Relaxed structures from a DFT study of the reaction Ge2H6(g) → GeH3* + GeH3* (dissociative adsorption) at neighbouring atoms of two dimers in one row (bare Si and bare Si) on otherwise H-covered Si(001)-2×1

They can include metastable forms and reference structures, such as a clean host or a free molecule. Learned potentials proposed many of the starting structures, and made any amorphous part.

A slab (H46Si112), relaxed in r2SCAN+rVV10 with the first 64 atoms held:
158
Lattice="15.3748 0 0 0 15.3748 0 0 0 27.5" pbc="T T F"
H 1.922 0.789 6
H 5.766 0.789 6
H 9.609 0.789 6
H 13.453 0.789 6
H 1.922 3.055 6
H 5.766 3.055 6
H 9.609 3.055 6
H 13.453 3.055 6
H 1.922 4.633 6
H 5.766 4.633 6
H 9.609 4.633 6
H 13.453 4.633 6
H 1.922 6.899 6
H 5.766 6.899 6
H 9.609 6.899 6
H 13.453 6.899 6
H 1.922 8.476 6
H 5.766 8.476 6
H 9.609 8.476 6
H 13.453 8.476 6
H 1.922 10.742 6
H 5.766 10.742 6
H 9.609 10.742 6
H 13.453 10.742 6
H 1.922 12.32 6
H 5.766 12.32 6
H 9.609 12.32 6
H 13.453 12.32 6
H 1.922 14.586 6
H 5.766 14.586 6
H 9.609 14.586 6
H 13.453 14.586 6
Si 1.922 1.922 6.968
Si 5.766 1.922 6.968
Si 9.609 1.922 6.968
Si 13.453 1.922 6.968
Si 1.922 5.766 6.968
Si 5.766 5.766 6.968
Si 9.609 5.766 6.968
Si 13.453 5.766 6.968
Si 1.922 9.609 6.968
Si 5.766 9.609 6.968
Si 9.609 9.609 6.968
Si 13.453 9.609 6.968
Si 1.922 13.453 6.968
Si 5.766 13.453 6.968
Si 9.609 13.453 6.968
Si 13.453 13.453 6.968
Si 0 1.922 8.327
Si 3.844 1.922 8.327
Si 7.687 1.922 8.327
Si 11.531 1.922 8.327
Si 0 5.766 8.327
Si 3.844 5.766 8.327
Si 7.687 5.766 8.327
Si 11.531 5.766 8.327
Si 0 9.609 8.327
Si 3.844 9.609 8.327
Si 7.687 9.609 8.327
Si 11.531 9.609 8.327
Si 0 13.453 8.327
Si 3.844 13.453 8.327
Si 7.687 13.453 8.327
Si 11.531 13.453 8.327
Si 3.876 0.001 9.682
Si 7.654 0 9.681
Si 11.571 0.001 9.677
Si 15.344 0.001 9.682
Si 3.875 3.843 9.681
Si 7.654 3.843 9.681
Si 11.571 3.842 9.677
Si 15.344 3.843 9.682
Si 3.875 7.688 9.683
Si 7.657 7.69 9.689
Si 11.557 7.693 9.692
Si 15.34 7.687 9.683
Si 3.874 11.53 9.683
Si 7.656 11.528 9.689
Si 11.556 11.525 9.693
Si 15.34 11.531 9.683
Si 9.615 0.005 10.943
Si 9.615 3.836 10.943
Si 1.923 0 10.957
Si 1.923 3.844 10.957
Si 1.92 7.687 10.957
Si 9.602 7.703 10.982
Si 1.92 11.532 10.957
Si 9.6 11.515 10.984
Si 5.765 0.002 11.121
Si 13.457 0.001 11.122
Si 5.764 3.841 11.12
Si 13.457 3.842 11.121
Si 5.763 7.689 11.125
Si 13.454 7.688 11.126
Si 5.762 11.531 11.125
Si 13.453 11.531 11.126
Si 1.923 1.922 12.273
Si 9.613 1.921 12.266
Si 1.923 5.765 12.274
Si 9.622 5.759 12.255
Si 1.917 9.609 12.272
Si 1.923 13.453 12.274
Si 9.62 13.458 12.257
Si 9.62 9.607 12.354
Si 5.766 1.922 12.525
Si 13.455 1.921 12.524
Si 5.758 5.763 12.516
Si 13.458 5.763 12.522
Si 5.743 9.61 12.528
Si 13.462 9.61 12.529
Si 5.761 13.455 12.519
Si 13.456 13.456 12.523
Si 7.795 5.753 13.731
Si 7.797 13.461 13.736
Si 0.11 1.922 13.766
Si 3.736 1.922 13.766
Si 7.8 1.922 13.76
Si 11.423 1.921 13.761
Si 0.11 5.764 13.766
Si 3.735 5.765 13.768
Si 11.428 5.763 13.754
Si 0.112 9.609 13.771
Si 3.721 9.61 13.77
Si 7.726 9.62 13.841
Si 11.464 9.612 13.806
Si 0.11 13.454 13.766
Si 3.735 13.454 13.767
Si 11.426 13.454 13.755
Si 8.425 7.675 14.89
Si 8.415 11.552 14.928
Si 0.719 0 14.986
Si 3.127 0.001 14.986
Si 0.719 3.843 14.986
Si 3.127 3.843 14.986
Si 8.408 3.847 14.976
Si 10.815 3.846 14.979
Si 0.717 7.685 14.987
Si 3.126 7.685 14.989
Si 10.824 7.68 14.979
Si 0.717 11.534 14.987
Si 3.125 11.534 14.99
Si 10.818 11.541 14.983
Si 8.406 15.372 14.976
Si 10.814 15.372 14.979
H 0.183 0 16.379
H 3.662 0.001 16.38
H 0.183 3.843 16.38
H 3.663 3.844 16.38
H 11.35 3.848 16.373
H 7.867 3.857 16.367
H 11.325 7.638 16.384
H 0.181 7.684 16.381
H 3.661 7.687 16.382
H 0.18 11.533 16.381
H 3.66 11.533 16.383
H 11.335 11.58 16.383
H 7.867 15.363 16.368
H 11.349 15.372 16.373

A slab (H46Si112), relaxed in r2SCAN+rVV10 with the first 64 atoms held:
158
Lattice="15.3748 0 0 0 15.3748 0 0 0 27.5" pbc="T T F"
H 1.922 0.789 6
H 5.766 0.789 6
H 9.609 0.789 6
H 13.453 0.789 6
H 1.922 3.055 6
H 5.766 3.055 6
H 9.609 3.055 6
H 13.453 3.055 6
H 1.922 4.633 6
H 5.766 4.633 6
H 9.609 4.633 6
H 13.453 4.633 6
H 1.922 6.899 6
H 5.766 6.899 6
H 9.609 6.899 6
H 13.453 6.899 6
H 1.922 8.476 6
H 5.766 8.476 6
H 9.609 8.476 6
H 13.453 8.476 6
H 1.922 10.742 6
H 5.766 10.742 6
H 9.609 10.742 6
H 13.453 10.742 6
H 1.922 12.32 6
H 5.766 12.32 6
H 9.609 12.32 6
H 13.453 12.32 6
H 1.922 14.586 6
H 5.766 14.586 6
H 9.609 14.586 6
H 13.453 14.586 6
Si 1.922 1.922 6.968
Si 5.766 1.922 6.968
Si 9.609 1.922 6.968
Si 13.453 1.922 6.968
Si 1.922 5.766 6.968
Si 5.766 5.766 6.968
Si 9.609 5.766 6.968
Si 13.453 5.766 6.968
Si 1.922 9.609 6.968
Si 5.766 9.609 6.968
Si 9.609 9.609 6.968
Si 13.453 9.609 6.968
Si 1.922 13.453 6.968
Si 5.766 13.453 6.968
Si 9.609 13.453 6.968
Si 13.453 13.453 6.968
Si 0 1.922 8.327
Si 3.844 1.922 8.327
Si 7.687 1.922 8.327
Si 11.531 1.922 8.327
Si 0 5.766 8.327
Si 3.844 5.766 8.327
Si 7.687 5.766 8.327
Si 11.531 5.766 8.327
Si 0 9.609 8.327
Si 3.844 9.609 8.327
Si 7.687 9.609 8.327
Si 11.531 9.609 8.327
Si 0 13.453 8.327
Si 3.844 13.453 8.327
Si 7.687 13.453 8.327
Si 11.531 13.453 8.327
Si 3.876 0 9.683
Si 7.655 0 9.684
Si 11.567 0 9.682
Si 15.343 0 9.683
Si 3.876 3.843 9.683
Si 7.656 3.844 9.684
Si 11.567 3.843 9.681
Si 15.343 3.843 9.683
Si 3.875 7.687 9.684
Si 7.655 7.688 9.686
Si 11.559 7.689 9.688
Si 15.34 7.687 9.684
Si 3.876 11.531 9.683
Si 7.656 11.53 9.686
Si 11.562 11.53 9.687
Si 15.341 11.531 9.683
Si 1.922 0 10.958
Si 9.611 0.003 10.954
Si 1.922 3.843 10.958
Si 9.613 3.842 10.954
Si 1.92 7.687 10.958
Si 9.604 7.689 10.969
Si 1.921 11.531 10.958
Si 9.607 11.527 10.967
Si 5.765 0.002 11.123
Si 13.455 0.001 11.124
Si 5.765 3.842 11.123
Si 13.455 3.843 11.123
Si 5.764 7.686 11.125
Si 13.452 7.687 11.126
Si 5.765 11.531 11.124
Si 13.453 11.532 11.125
Si 1.922 1.922 12.274
Si 9.612 1.923 12.271
Si 1.921 5.765 12.273
Si 9.613 5.763 12.273
Si 1.919 9.609 12.273
Si 9.612 9.609 12.3
Si 1.921 13.453 12.274
Si 9.615 13.454 12.272
Si 5.765 1.922 12.526
Si 13.454 1.922 12.526
Si 5.761 5.764 12.524
Si 13.454 5.763 12.525
Si 5.754 9.609 12.525
Si 13.456 9.61 12.527
Si 5.759 13.454 12.523
Si 13.456 13.455 12.525
Si 0.11 1.922 13.767
Si 3.735 1.922 13.767
Si 7.798 1.923 13.762
Si 11.423 1.922 13.765
Si 0.109 5.765 13.767
Si 3.733 5.765 13.767
Si 7.79 5.755 13.76
Si 11.425 5.762 13.766
Si 0.109 9.609 13.768
Si 3.728 9.609 13.769
Si 7.767 9.606 13.786
Si 11.436 9.608 13.779
Si 0.11 13.454 13.767
Si 3.733 13.453 13.768
Si 7.79 13.467 13.757
Si 11.427 13.458 13.765
Si 8.422 7.677 14.936
Si 8.427 11.542 14.923
Si 0.718 0.001 14.987
Si 3.126 0.001 14.987
Si 8.407 0.006 14.985
Si 10.814 0.002 14.986
Si 0.718 3.843 14.987
Si 3.126 3.843 14.987
Si 8.406 3.841 14.986
Si 10.814 3.843 14.987
Si 0.716 7.686 14.987
Si 3.125 7.686 14.988
Si 10.82 7.683 14.986
Si 0.717 11.532 14.987
Si 3.125 11.532 14.988
Si 10.825 11.536 14.984
H 0.182 0 16.381
H 3.662 0.001 16.381
H 7.868 0.002 16.377
H 11.348 0.002 16.38
H 0.182 3.843 16.381
H 3.661 3.844 16.381
H 7.869 3.839 16.378
H 11.349 3.841 16.38
H 0.18 7.686 16.38
H 3.66 7.687 16.381
H 11.346 7.674 16.382
H 0.181 11.532 16.381
H 3.66 11.531 16.382
H 11.347 11.547 16.382

A slab (Ge2H52Si112), relaxed in r2SCAN+rVV10 with the first 64 atoms held:
166
Lattice="15.3748 0 0 0 15.3748 0 0 0 27.5" pbc="T T F"
H 1.922 0.789 6
H 5.766 0.789 6
H 9.609 0.789 6
H 13.453 0.789 6
H 1.922 3.055 6
H 5.766 3.055 6
H 9.609 3.055 6
H 13.453 3.055 6
H 1.922 4.633 6
H 5.766 4.633 6
H 9.609 4.633 6
H 13.453 4.633 6
H 1.922 6.899 6
H 5.766 6.899 6
H 9.609 6.899 6
H 13.453 6.899 6
H 1.922 8.476 6
H 5.766 8.476 6
H 9.609 8.476 6
H 13.453 8.476 6
H 1.922 10.742 6
H 5.766 10.742 6
H 9.609 10.742 6
H 13.453 10.742 6
H 1.922 12.32 6
H 5.766 12.32 6
H 9.609 12.32 6
H 13.453 12.32 6
H 1.922 14.586 6
H 5.766 14.586 6
H 9.609 14.586 6
H 13.453 14.586 6
Si 1.922 1.922 6.968
Si 5.766 1.922 6.968
Si 9.609 1.922 6.968
Si 13.453 1.922 6.968
Si 1.922 5.766 6.968
Si 5.766 5.766 6.968
Si 9.609 5.766 6.968
Si 13.453 5.766 6.968
Si 1.922 9.609 6.968
Si 5.766 9.609 6.968
Si 9.609 9.609 6.968
Si 13.453 9.609 6.968
Si 1.922 13.453 6.968
Si 5.766 13.453 6.968
Si 9.609 13.453 6.968
Si 13.453 13.453 6.968
Si 0 1.922 8.327
Si 3.844 1.922 8.327
Si 7.687 1.922 8.327
Si 11.531 1.922 8.327
Si 0 5.766 8.327
Si 3.844 5.766 8.327
Si 7.687 5.766 8.327
Si 11.531 5.766 8.327
Si 0 9.609 8.327
Si 3.844 9.609 8.327
Si 7.687 9.609 8.327
Si 11.531 9.609 8.327
Si 0 13.453 8.327
Si 3.844 13.453 8.327
Si 7.687 13.453 8.327
Si 11.531 13.453 8.327
Si 3.877 0 9.684
Si 7.654 0 9.685
Si 11.566 0.001 9.68
Si 15.344 0 9.683
Si 3.876 3.843 9.683
Si 7.654 3.844 9.684
Si 11.566 3.844 9.681
Si 15.343 3.843 9.683
Si 3.876 7.687 9.684
Si 7.654 7.689 9.687
Si 11.559 7.688 9.685
Si 15.342 7.687 9.683
Si 3.876 11.531 9.685
Si 7.655 11.53 9.687
Si 11.56 11.53 9.686
Si 15.342 11.531 9.684
Si 1.923 -0.001 10.959
Si 9.613 0.004 10.952
Si 1.922 3.843 10.959
Si 9.612 3.843 10.953
Si 1.921 7.686 10.958
Si 9.606 7.69 10.967
Si 1.922 11.531 10.96
Si 9.607 11.529 10.967
Si 5.764 -0.001 11.127
Si 13.455 0.003 11.12
Si 5.764 3.842 11.125
Si 13.455 3.843 11.122
Si 5.763 7.689 11.128
Si 13.452 7.684 11.121
Si 5.764 11.532 11.128
Si 13.452 11.532 11.123
Si 1.923 1.921 12.275
Si 9.612 1.923 12.269
Si 1.921 5.765 12.274
Si 9.613 5.765 12.272
Si 1.92 9.608 12.274
Si 9.614 9.609 12.296
Si 1.923 13.453 12.277
Si 9.614 13.457 12.27
Si 5.765 1.921 12.528
Si 13.454 1.922 12.525
Si 5.759 5.765 12.526
Si 13.454 5.763 12.523
Si 5.752 9.611 12.531
Si 13.454 9.606 12.519
Si 5.759 13.452 12.531
Si 13.453 13.459 12.518
Si 0.108 1.922 13.766
Si 3.734 1.92 13.77
Si 7.8 1.922 13.761
Si 11.423 1.923 13.764
Si 0.107 5.763 13.766
Si 3.731 5.766 13.771
Si 7.789 5.756 13.761
Si 11.426 5.763 13.765
Si 0.103 9.604 13.76
Si 3.725 9.608 13.779
Si 7.773 9.608 13.78
Si 11.439 9.606 13.774
Si 0.103 13.458 13.76
Si 3.731 13.451 13.781
Si 7.794 13.466 13.758
Si 11.429 13.46 13.76
Si 8.423 7.681 14.934
Si 8.443 11.539 14.914
Si 0.713 0 14.987
Si 3.122 0.001 14.994
Si 8.409 0.006 14.985
Si 10.816 0.002 14.984
Si 0.716 3.843 14.987
Si 3.124 3.842 14.989
Si 8.406 3.841 14.985
Si 10.813 3.843 14.985
Si 0.71 7.685 14.986
Si 3.117 7.684 14.994
Si 10.823 7.684 14.986
Si 0.691 11.531 14.976
Si 3.093 11.529 14.987
Si 10.836 11.535 14.979
H 5.732 9.684 16.118
H 5.815 13.202 16.248
H 0.174 -0.001 16.379
H 3.653 0.004 16.39
H 7.874 0.014 16.378
H 11.352 0.003 16.378
H 0.179 3.842 16.38
H 3.658 3.844 16.383
H 7.868 3.838 16.378
H 11.348 3.842 16.379
H 0.17 7.687 16.378
H 3.646 7.682 16.39
H 11.349 7.676 16.382
H 0.156 11.53 16.37
H 3.581 11.52 16.398
H 11.354 11.546 16.379
Ge 6.226 10.183 17.476
Ge 6.123 12.586 17.612
H 7.655 9.678 17.666
H 7.455 13.149 18.099
H 5.338 9.556 18.552
H 5.022 13.02 18.579

A slab (Ge2H52Si112), relaxed in r2SCAN+rVV10 with the first 64 atoms held:
166
Lattice="15.3748 0 0 0 15.3748 0 0 0 27.5" pbc="T T F"
H 1.922 0.789 6
H 5.766 0.789 6
H 9.609 0.789 6
H 13.453 0.789 6
H 1.922 3.055 6
H 5.766 3.055 6
H 9.609 3.055 6
H 13.453 3.055 6
H 1.922 4.633 6
H 5.766 4.633 6
H 9.609 4.633 6
H 13.453 4.633 6
H 1.922 6.899 6
H 5.766 6.899 6
H 9.609 6.899 6
H 13.453 6.899 6
H 1.922 8.476 6
H 5.766 8.476 6
H 9.609 8.476 6
H 13.453 8.476 6
H 1.922 10.742 6
H 5.766 10.742 6
H 9.609 10.742 6
H 13.453 10.742 6
H 1.922 12.32 6
H 5.766 12.32 6
H 9.609 12.32 6
H 13.453 12.32 6
H 1.922 14.586 6
H 5.766 14.586 6
H 9.609 14.586 6
H 13.453 14.586 6
Si 1.922 1.922 6.968
Si 5.766 1.922 6.968
Si 9.609 1.922 6.968
Si 13.453 1.922 6.968
Si 1.922 5.766 6.968
Si 5.766 5.766 6.968
Si 9.609 5.766 6.968
Si 13.453 5.766 6.968
Si 1.922 9.609 6.968
Si 5.766 9.609 6.968
Si 9.609 9.609 6.968
Si 13.453 9.609 6.968
Si 1.922 13.453 6.968
Si 5.766 13.453 6.968
Si 9.609 13.453 6.968
Si 13.453 13.453 6.968
Si 0 1.922 8.327
Si 3.844 1.922 8.327
Si 7.687 1.922 8.327
Si 11.531 1.922 8.327
Si 0 5.766 8.327
Si 3.844 5.766 8.327
Si 7.687 5.766 8.327
Si 11.531 5.766 8.327
Si 0 9.609 8.327
Si 3.844 9.609 8.327
Si 7.687 9.609 8.327
Si 11.531 9.609 8.327
Si 0 13.453 8.327
Si 3.844 13.453 8.327
Si 7.687 13.453 8.327
Si 11.531 13.453 8.327
Si 7.656 0 9.687
Si 11.56 0.001 9.684
Si 15.34 0 9.684
Si 3.872 3.843 9.681
Si 7.651 3.844 9.682
Si 11.562 3.845 9.684
Si 15.341 3.842 9.681
Si 3.879 7.688 9.685
Si 7.656 7.688 9.684
Si 11.569 7.685 9.679
Si 15.345 7.688 9.683
Si 3.876 11.533 9.683
Si 7.652 11.53 9.687
Si 11.559 11.53 9.687
Si 15.341 11.532 9.683
Si 3.883 15.373 9.689
Si 1.922 -0.001 10.955
Si 1.919 3.841 10.957
Si 9.604 3.834 10.958
Si 1.924 7.691 10.959
Si 9.616 7.694 10.952
Si 1.921 11.534 10.957
Si 9.604 11.539 10.964
Si 9.609 15.364 10.963
Si 5.761 3.835 11.12
Si 13.454 3.837 11.122
Si 5.769 7.7 11.129
Si 13.455 7.691 11.122
Si 5.759 11.542 11.127
Si 13.452 11.538 11.122
Si 5.773 15.362 11.139
Si 13.449 15.371 11.124
Si 1.921 1.92 12.273
Si 9.607 1.914 12.276
Si 1.919 5.765 12.268
Si 9.621 5.771 12.264
Si 1.924 9.614 12.277
Si 9.62 9.607 12.277
Si 9.588 13.45 12.293
Si 1.92 13.455 12.274
Si 5.767 1.918 12.529
Si 13.449 1.918 12.526
Si 5.745 5.765 12.508
Si 13.463 5.762 12.512
Si 5.769 9.624 12.53
Si 13.453 9.616 12.519
Si 13.433 13.454 12.531
Si 5.796 13.444 12.557
Si 7.772 5.722 13.746
Si 0.106 1.919 13.765
Si 3.734 1.919 13.767
Si 7.796 1.901 13.773
Si 11.42 1.908 13.77
Si 0.109 5.764 13.765
Si 3.727 5.763 13.765
Si 11.439 5.752 13.755
Si 0.104 9.613 13.76
Si 3.736 9.62 13.777
Si 11.434 9.66 13.767
Si 7.797 9.773 13.77
Si 7.818 13.358 13.826
Si 11.404 13.432 13.776
Si 0.097 13.457 13.757
Si 3.739 13.455 13.76
Si 8.483 7.746 14.686
Si 10.866 7.703 14.933
Si 0.715 3.841 14.985
Si 3.123 3.84 14.985
Si 8.419 3.827 14.99
Si 10.825 3.839 14.984
Si 0.711 7.69 14.98
Si 3.119 7.688 14.979
Si 0.697 11.538 14.978
Si 3.1 11.546 14.984
Si 10.728 11.536 15.012
Si 8.39 15.339 14.984
Si 0.714 15.372 14.984
Si 3.123 15.371 14.985
Si 10.801 15.361 14.987
Si 8.308 11.526 15.286
H 5.463 9.784 16.222
H 7.942 7.793 16.318
H 11.406 11.523 16.346
H 7.874 0.008 16.387
H 11.341 0.001 16.379
H 0.18 3.846 16.379
H 3.658 3.849 16.38
H 7.877 3.863 16.381
H 11.352 3.857 16.381
H 0.182 7.687 16.377
H 3.645 7.664 16.378
H 11.235 7.679 16.381
H 0.162 11.534 16.373
H 3.604 11.567 16.391
H 0.179 15.373 16.378
H 3.656 15.373 16.38
Ge 5.878 9.828 17.682
Ge 7.849 8.461 17.816
H 9.203 9.121 18.018
H 6.236 11.231 18.131
H 7.775 7.155 18.605
H 4.784 9.209 18.551

A slab (Ge2H52Si112), relaxed in r2SCAN+rVV10 with the first 64 atoms held:
166
Lattice="15.3748 0 0 0 15.3748 0 0 0 27.5" pbc="T T F"
H 1.922 0.789 6
H 5.766 0.789 6
H 9.609 0.789 6
H 13.453 0.789 6
H 1.922 3.055 6
H 5.766 3.055 6
H 9.609 3.055 6
H 13.453 3.055 6
H 1.922 4.633 6
H 5.766 4.633 6
H 9.609 4.633 6
H 13.453 4.633 6
H 1.922 6.899 6
H 5.766 6.899 6
H 9.609 6.899 6
H 13.453 6.899 6
H 1.922 8.476 6
H 5.766 8.476 6
H 9.609 8.476 6
H 13.453 8.476 6
H 1.922 10.742 6
H 5.766 10.742 6
H 9.609 10.742 6
H 13.453 10.742 6
H 1.922 12.32 6
H 5.766 12.32 6
H 9.609 12.32 6
H 13.453 12.32 6
H 1.922 14.586 6
H 5.766 14.586 6
H 9.609 14.586 6
H 13.453 14.586 6
Si 1.922 1.922 6.968
Si 5.766 1.922 6.968
Si 9.609 1.922 6.968
Si 13.453 1.922 6.968
Si 1.922 5.766 6.968
Si 5.766 5.766 6.968
Si 9.609 5.766 6.968
Si 13.453 5.766 6.968
Si 1.922 9.609 6.968
Si 5.766 9.609 6.968
Si 9.609 9.609 6.968
Si 13.453 9.609 6.968
Si 1.922 13.453 6.968
Si 5.766 13.453 6.968
Si 9.609 13.453 6.968
Si 13.453 13.453 6.968
Si 0 1.922 8.327
Si 3.844 1.922 8.327
Si 7.687 1.922 8.327
Si 11.531 1.922 8.327
Si 0 5.766 8.327
Si 3.844 5.766 8.327
Si 7.687 5.766 8.327
Si 11.531 5.766 8.327
Si 0 9.609 8.327
Si 3.844 9.609 8.327
Si 7.687 9.609 8.327
Si 11.531 9.609 8.327
Si 0 13.453 8.327
Si 3.844 13.453 8.327
Si 7.687 13.453 8.327
Si 11.531 13.453 8.327
Si 7.656 0 9.687
Si 11.562 0 9.684
Si 15.34 -0.001 9.685
Si 3.872 3.843 9.681
Si 7.65 3.845 9.683
Si 11.561 3.846 9.684
Si 15.341 3.843 9.682
Si 3.879 7.688 9.685
Si 7.657 7.687 9.684
Si 11.569 7.685 9.679
Si 15.344 7.688 9.684
Si 3.876 11.533 9.682
Si 7.653 11.531 9.686
Si 11.562 11.531 9.685
Si 15.341 11.532 9.684
Si 3.883 15.373 9.689
Si 1.919 3.84 10.958
Si 9.602 3.837 10.96
Si 1.925 7.688 10.96
Si 9.616 7.695 10.951
Si 1.922 11.533 10.956
Si 9.608 11.543 10.96
Si 1.923 15.37 10.956
Si 9.609 15.365 10.961
Si 5.759 3.835 11.121
Si 13.451 3.838 11.122
Si 5.769 7.696 11.128
Si 13.454 7.695 11.123
Si 5.759 11.544 11.124
Si 13.453 11.538 11.124
Si 5.772 15.363 11.138
Si 13.45 15.366 11.125
Si 1.918 1.916 12.271
Si 9.607 1.915 12.273
Si 1.919 5.763 12.273
Si 9.617 5.774 12.269
Si 1.924 9.612 12.274
Si 9.623 9.612 12.27
Si 1.924 13.451 12.278
Si 9.59 13.452 12.292
Si 5.766 1.919 12.529
Si 13.448 1.915 12.522
Si 5.742 5.763 12.514
Si 13.459 5.766 12.512
Si 5.773 9.623 12.521
Si 13.452 9.619 12.524
Si 13.435 13.451 12.538
Si 5.799 13.446 12.555
Si 0.103 1.913 13.761
Si 3.731 1.913 13.764
Si 7.797 1.902 13.769
Si 11.421 1.906 13.765
Si 7.767 5.729 13.755
Si 0.104 5.764 13.763
Si 3.725 5.758 13.778
Si 11.435 5.758 13.759
Si 0.107 9.617 13.762
Si 3.741 9.619 13.766
Si 11.429 9.668 13.771
Si 7.8 9.791 13.753
Si 3.745 13.449 13.764
Si 7.819 13.357 13.823
Si 11.402 13.43 13.778
Si 0.103 13.45 13.764
Si 8.478 7.765 14.668
Si 10.864 7.711 14.942
Si 0.7 3.836 14.979
Si 3.104 3.828 14.984
Si 8.429 3.825 14.985
Si 10.832 3.837 14.979
Si 0.705 7.691 14.977
Si 3.111 7.694 14.972
Si 0.717 11.534 14.989
Si 3.126 11.535 14.99
Si 10.711 11.54 15.017
Si 8.39 15.34 14.981
Si 0.716 15.369 14.985
Si 3.124 15.367 14.986
Si 10.801 15.362 14.985
Si 8.285 11.529 15.297
H 11.396 11.527 16.347
H 0.18 0 16.379
H 3.657 0.003 16.381
H 7.873 0.012 16.383
H 11.341 0.006 16.378
H 0.169 3.84 16.375
H 3.617 3.815 16.387
H 7.901 3.844 16.381
H 11.356 3.851 16.378
H 5.59 5.45 16.385
H 0.183 7.687 16.377
H 3.622 7.696 16.378
H 11.221 7.691 16.391
H 8.069 7.862 16.368
H 0.18 11.527 16.382
H 3.662 11.527 16.385
H 5.98 9.209 16.548
Ge 6.82 8.234 17.355
Ge 5.871 6.063 17.747
H 6.878 5.222 18.517
H 4.583 6.216 18.541
H 7.526 8.914 18.519
